Relaxed structures from a DFT study of cyclo[C(CHC)CHCHCHCH] adsorbed on Rh(111) precovered with 3.0 I per nm²

They can include metastable forms and reference structures, such as a clean host or a free molecule. Learned potentials proposed many of the starting structures, and made any amorphous part.

A slab (C7H5I3Rh64), relaxed in rev-vdW-DF2 with the first 32 atoms held:
79
Lattice="10.7803 0 0 -5.3901 9.336 0 0 0 22.5" pbc="T T F"
Rh 0 1.556 6
Rh 2.695 1.556 6
Rh 5.39 1.556 6
Rh 8.085 1.556 6
Rh -1.347 3.89 6
Rh 1.347 3.89 6
Rh 4.043 3.89 6
Rh 6.738 3.89 6
Rh -2.695 6.224 6
Rh 0 6.224 6
Rh 2.695 6.224 6
Rh 5.39 6.224 6
Rh -4.043 8.558 6
Rh -1.348 8.558 6
Rh 1.348 8.558 6
Rh 4.043 8.558 6
Rh 1.347 0.778 8.2
Rh 4.043 0.778 8.2
Rh 6.738 0.778 8.2
Rh 9.433 0.778 8.2
Rh 0 3.112 8.2
Rh 2.695 3.112 8.2
Rh 5.39 3.112 8.2
Rh 8.085 3.112 8.2
Rh -1.347 5.446 8.2
Rh 1.347 5.446 8.2
Rh 4.043 5.446 8.2
Rh 6.738 5.446 8.2
Rh -2.695 7.78 8.2
Rh 0 7.78 8.2
Rh 2.695 7.78 8.2
Rh 5.39 7.78 8.2
Rh 0.001 0.009 10.372
Rh 2.695 0.005 10.391
Rh 5.383 0.007 10.367
Rh 8.073 0.02 10.395
Rh 1.335 2.339 10.404
Rh 4.028 2.339 10.355
Rh 6.757 2.347 10.369
Rh 9.427 2.337 10.374
Rh -2.673 4.672 10.355
Rh 0.021 4.654 10.408
Rh 2.696 4.663 10.368
Rh 5.382 4.668 10.37
Rh -4.044 7.006 10.355
Rh -1.352 6.995 10.376
Rh 1.344 7.005 10.355
Rh 4.036 7.016 10.382
Rh 5.321 1.536 12.528
Rh -1.331 3.914 12.522
Rh 2.691 6.246 12.506
Rh 5.363 6.25 12.542
Rh 1.347 8.545 12.531
Rh -1.374 8.569 12.539
Rh -0.021 1.575 12.553
Rh 2.661 1.556 12.581
Rh 4.025 3.93 12.575
Rh 6.719 3.965 12.565
Rh -2.696 6.199 12.572
Rh -0.005 6.179 12.551
Rh 4.013 8.55 12.551
Rh -4.042 8.576 12.554
Rh 7.999 1.623 12.815
Rh 1.363 3.897 12.778
C 6.503 2.525 13.837
C 2.809 2.044 14.648
C 5.385 2.097 14.622
C 4.087 2.797 14.618
C 3.78 4.207 14.672
I 0.04 7.708 14.744
I 9.457 0.656 14.818
C 1.732 3.044 14.783
C 2.315 4.35 14.771
I -4.017 6.984 14.758
H 4.471 4.965 15.042
H 2.75 1.075 15.157
H 0.767 2.812 15.231
H 1.842 5.235 15.197
H 5.477 1.235 15.293

A slab (C7H5I3Rh64), relaxed in rev-vdW-DF2 with the first 32 atoms held:
79
Lattice="10.7803 0 0 -5.3901 9.336 0 0 0 22.5" pbc="T T F"
Rh 0 1.556 6
Rh 2.695 1.556 6
Rh 5.39 1.556 6
Rh 8.085 1.556 6
Rh -1.347 3.89 6
Rh 1.347 3.89 6
Rh 4.043 3.89 6
Rh 6.738 3.89 6
Rh -2.695 6.224 6
Rh 0 6.224 6
Rh 2.695 6.224 6
Rh 5.39 6.224 6
Rh -4.043 8.558 6
Rh -1.348 8.558 6
Rh 1.348 8.558 6
Rh 4.043 8.558 6
Rh 1.347 0.778 8.2
Rh 4.043 0.778 8.2
Rh 6.738 0.778 8.2
Rh 9.433 0.778 8.2
Rh 0 3.112 8.2
Rh 2.695 3.112 8.2
Rh 5.39 3.112 8.2
Rh 8.085 3.112 8.2
Rh -1.347 5.446 8.2
Rh 1.347 5.446 8.2
Rh 4.043 5.446 8.2
Rh 6.738 5.446 8.2
Rh -2.695 7.78 8.2
Rh 0 7.78 8.2
Rh 2.695 7.78 8.2
Rh 5.39 7.78 8.2
Rh 2.669 0.004 10.354
Rh 1.342 2.326 10.372
Rh 4.033 2.336 10.358
Rh 6.734 2.346 10.381
Rh 9.426 2.334 10.355
Rh -2.684 4.688 10.396
Rh 0.001 4.673 10.365
Rh 2.687 4.671 10.391
Rh 5.383 4.677 10.377
Rh -4.042 7.007 10.375
Rh -1.375 7.015 10.369
Rh 1.36 7.004 10.356
Rh 4.05 7.006 10.398
Rh 0.004 9.333 10.368
Rh 2.689 9.332 10.373
Rh 5.366 9.32 10.405
Rh -0.011 1.507 12.543
Rh 5.401 1.578 12.547
Rh 8.073 1.576 12.509
Rh -1.353 3.874 12.539
Rh 1.367 3.893 12.545
Rh 6.761 3.879 12.539
Rh 0.063 6.196 12.528
Rh -4.076 8.586 12.526
Rh 2.681 1.535 12.567
Rh 4.036 3.905 12.555
Rh 2.724 6.219 12.576
Rh 5.402 6.243 12.559
Rh -1.345 8.632 12.564
Rh 1.348 8.591 12.574
Rh -2.622 6.289 12.797
Rh 4.017 8.561 12.781
C -1.128 7.185 13.826
C 2.563 6.705 14.644
C -0.014 6.756 14.617
C 1.284 7.457 14.613
I -0.057 3.031 14.746
C 1.59 8.867 14.671
I 4.01 2.307 14.761
I 6.697 5.322 14.807
C 3.639 7.706 14.783
C 3.054 9.011 14.771
H 6.287 0.287 15.042
H 8.916 0.561 15.198
H 2.622 5.736 15.152
H 4.602 7.475 15.234
H -0.112 5.898 15.293

A slab (C7H5I3Rh64), relaxed in rev-vdW-DF2 with the first 32 atoms held:
79
Lattice="10.7803 0 0 -5.3901 9.336 0 0 0 22.5" pbc="T T F"
Rh 0 1.556 6
Rh 2.695 1.556 6
Rh 5.39 1.556 6
Rh 8.085 1.556 6
Rh -1.347 3.89 6
Rh 1.347 3.89 6
Rh 4.043 3.89 6
Rh 6.738 3.89 6
Rh -2.695 6.224 6
Rh 0 6.224 6
Rh 2.695 6.224 6
Rh 5.39 6.224 6
Rh -4.043 8.558 6
Rh -1.348 8.558 6
Rh 1.348 8.558 6
Rh 4.043 8.558 6
Rh 1.347 0.778 8.2
Rh 4.043 0.778 8.2
Rh 6.738 0.778 8.2
Rh 9.433 0.778 8.2
Rh 0 3.112 8.2
Rh 2.695 3.112 8.2
Rh 5.39 3.112 8.2
Rh 8.085 3.112 8.2
Rh -1.347 5.446 8.2
Rh 1.347 5.446 8.2
Rh 4.043 5.446 8.2
Rh 6.738 5.446 8.2
Rh -2.695 7.78 8.2
Rh 0 7.78 8.2
Rh 2.695 7.78 8.2
Rh 5.39 7.78 8.2
Rh 2.706 0.009 10.341
Rh 5.402 0.028 10.355
Rh 8.072 0.011 10.37
Rh 1.34 2.328 10.371
Rh 4.038 2.332 10.377
Rh 6.717 2.335 10.412
Rh 9.416 2.343 10.367
Rh -0.013 4.666 10.369
Rh 2.702 4.661 10.375
Rh 5.383 4.659 10.384
Rh 8.064 4.681 10.381
Rh -4.038 7.008 10.391
Rh -1.357 7 10.368
Rh 1.34 7.006 10.359
Rh 4.044 7.006 10.381
Rh 5.39 9.334 10.372
Rh -0.024 1.588 12.536
Rh 8.038 1.556 12.548
Rh 1.314 3.888 12.492
Rh 0.031 6.187 12.544
Rh 5.34 6.213 12.526
Rh -1.3 8.512 12.502
Rh 4.058 8.525 12.545
Rh 1.334 8.555 12.542
Rh 2.659 1.601 12.603
Rh -1.349 3.913 12.554
Rh 6.714 3.914 12.553
Rh 2.725 6.208 12.563
Rh -4.064 8.636 12.618
Rh 5.366 1.549 12.705
Rh 4.023 3.883 12.658
Rh -2.727 6.265 12.81
C -2.613 7.953 13.836
C 3.049 0.901 14.619
I 9.388 0.751 14.74
C 4.532 0.89 14.658
C 4.994 2.244 14.739
C 2.635 2.285 14.67
C 3.834 3.158 14.685
C -3.14 8.98 14.658
I 8.127 4.545 14.836
I 1.368 6.85 14.772
H 1.647 2.625 14.99
H 5.081 0.034 15.05
H 5.94 2.534 15.196
H 3.835 4.084 15.27
H -3.898 8.822 15.434

A slab (C7H5I3Rh64), relaxed in rev-vdW-DF2 with the first 32 atoms held:
79
Lattice="10.7803 0 0 -5.3901 9.336 0 0 0 22.5" pbc="T T F"
Rh 0 1.556 6
Rh 2.695 1.556 6
Rh 5.39 1.556 6
Rh 8.085 1.556 6
Rh -1.347 3.89 6
Rh 1.347 3.89 6
Rh 4.043 3.89 6
Rh 6.738 3.89 6
Rh -2.695 6.224 6
Rh 0 6.224 6
Rh 2.695 6.224 6
Rh 5.39 6.224 6
Rh -4.043 8.558 6
Rh -1.348 8.558 6
Rh 1.348 8.558 6
Rh 4.043 8.558 6
Rh 1.347 0.778 8.2
Rh 4.043 0.778 8.2
Rh 6.738 0.778 8.2
Rh 9.433 0.778 8.2
Rh 0 3.112 8.2
Rh 2.695 3.112 8.2
Rh 5.39 3.112 8.2
Rh 8.085 3.112 8.2
Rh -1.347 5.446 8.2
Rh 1.347 5.446 8.2
Rh 4.043 5.446 8.2
Rh 6.738 5.446 8.2
Rh -2.695 7.78 8.2
Rh 0 7.78 8.2
Rh 2.695 7.78 8.2
Rh 5.39 7.78 8.2
Rh 8.077 0.004 10.375
Rh 1.338 2.322 10.365
Rh 4.029 2.324 10.375
Rh 6.732 2.332 10.371
Rh 9.43 2.33 10.356
Rh -2.695 4.678 10.39
Rh -0.003 4.676 10.361
Rh 2.697 4.674 10.383
Rh 5.39 4.671 10.356
Rh -4.048 7.017 10.383
Rh -1.357 7.018 10.353
Rh 1.355 7.003 10.37
Rh 4.032 7.008 10.387
Rh -2.713 9.33 10.364
Rh -0.008 9.328 10.386
Rh 5.37 9.327 10.396
Rh 5.384 1.53 12.547
Rh 8.07 1.558 12.55
Rh -1.346 3.895 12.528
Rh 1.356 3.864 12.492
Rh 4.017 3.877 12.539
Rh 6.748 3.933 12.55
Rh 5.421 6.23 12.527
Rh 1.352 8.576 12.524
Rh -0.024 1.555 12.562
Rh 2.682 1.554 12.557
Rh -2.716 6.217 12.648
Rh 0.055 6.18 12.569
Rh -4.097 8.546 12.573
Rh 3.987 8.526 12.649
Rh -1.349 8.586 12.646
Rh 2.755 6.147 12.7
C -1.321 6.997 13.808
C 3.075 8.189 14.635
C 1.586 8.292 14.582
I 5.359 3.144 14.736
C -0.325 6.453 14.684
C 1.042 6.927 14.667
I -1.363 2.465 14.764
C 2.178 6.006 14.784
C 3.387 6.768 14.755
I 2.142 0.324 14.866
H 2.08 4.973 15.126
H 4.359 6.396 15.082
H 1.056 9.114 15.074
H 3.657 8.928 15.196
H -0.546 5.543 15.255

A slab (I3Rh64), relaxed in rev-vdW-DF2 with the first 32 atoms held:
67
Lattice="10.7803 0 0 -5.3901 9.336 0 0 0 22.5" pbc="T T F"
Rh 0 1.556 6
Rh 2.695 1.556 6
Rh 5.39 1.556 6
Rh 8.085 1.556 6
Rh -1.347 3.89 6
Rh 1.347 3.89 6
Rh 4.043 3.89 6
Rh 6.738 3.89 6
Rh -2.695 6.224 6
Rh 0 6.224 6
Rh 2.695 6.224 6
Rh 5.39 6.224 6
Rh -4.043 8.558 6
Rh -1.348 8.558 6
Rh 1.348 8.558 6
Rh 4.043 8.558 6
Rh 1.347 0.778 8.2
Rh 4.043 0.778 8.2
Rh 6.738 0.778 8.2
Rh 9.433 0.778 8.2
Rh 0 3.112 8.2
Rh 2.695 3.112 8.2
Rh 5.39 3.112 8.2
Rh 8.085 3.112 8.2
Rh -1.347 5.446 8.2
Rh 1.347 5.446 8.2
Rh 4.043 5.446 8.2
Rh 6.738 5.446 8.2
Rh -2.695 7.78 8.2
Rh 0 7.78 8.2
Rh 2.695 7.78 8.2
Rh 5.39 7.78 8.2
Rh -0.001 0.013 10.376
Rh 2.687 0.009 10.371
Rh 5.387 0.009 10.364
Rh 8.083 0.007 10.355
Rh -1.35 2.34 10.369
Rh 1.348 2.333 10.381
Rh 4.038 2.337 10.37
Rh 6.729 2.344 10.389
Rh -0.002 4.662 10.365
Rh 2.691 4.656 10.389
Rh 5.38 4.67 10.381
Rh 8.083 4.666 10.377
Rh -1.357 7.005 10.372
Rh 1.345 7.002 10.357
Rh 4.049 6.998 10.37
Rh 6.732 7.004 10.363
Rh 8.071 1.528 12.528
Rh -1.376 3.909 12.548
Rh 2.679 6.249 12.526
Rh 0.009 6.263 12.522
Rh -1.34 8.541 12.512
Rh -4.053 8.575 12.526
Rh 1.354 8.552 12.522
Rh 4.024 8.562 12.522
Rh -0.016 1.507 12.567
Rh 2.687 1.527 12.569
Rh 5.423 1.528 12.578
Rh 1.356 3.937 12.559
Rh 4.018 3.909 12.574
Rh 6.746 3.865 12.552
Rh -2.66 6.264 12.553
Rh 5.334 6.265 12.565
I 4.07 2.266 14.733
I -0.061 3.123 14.706
I 6.742 5.532 14.698
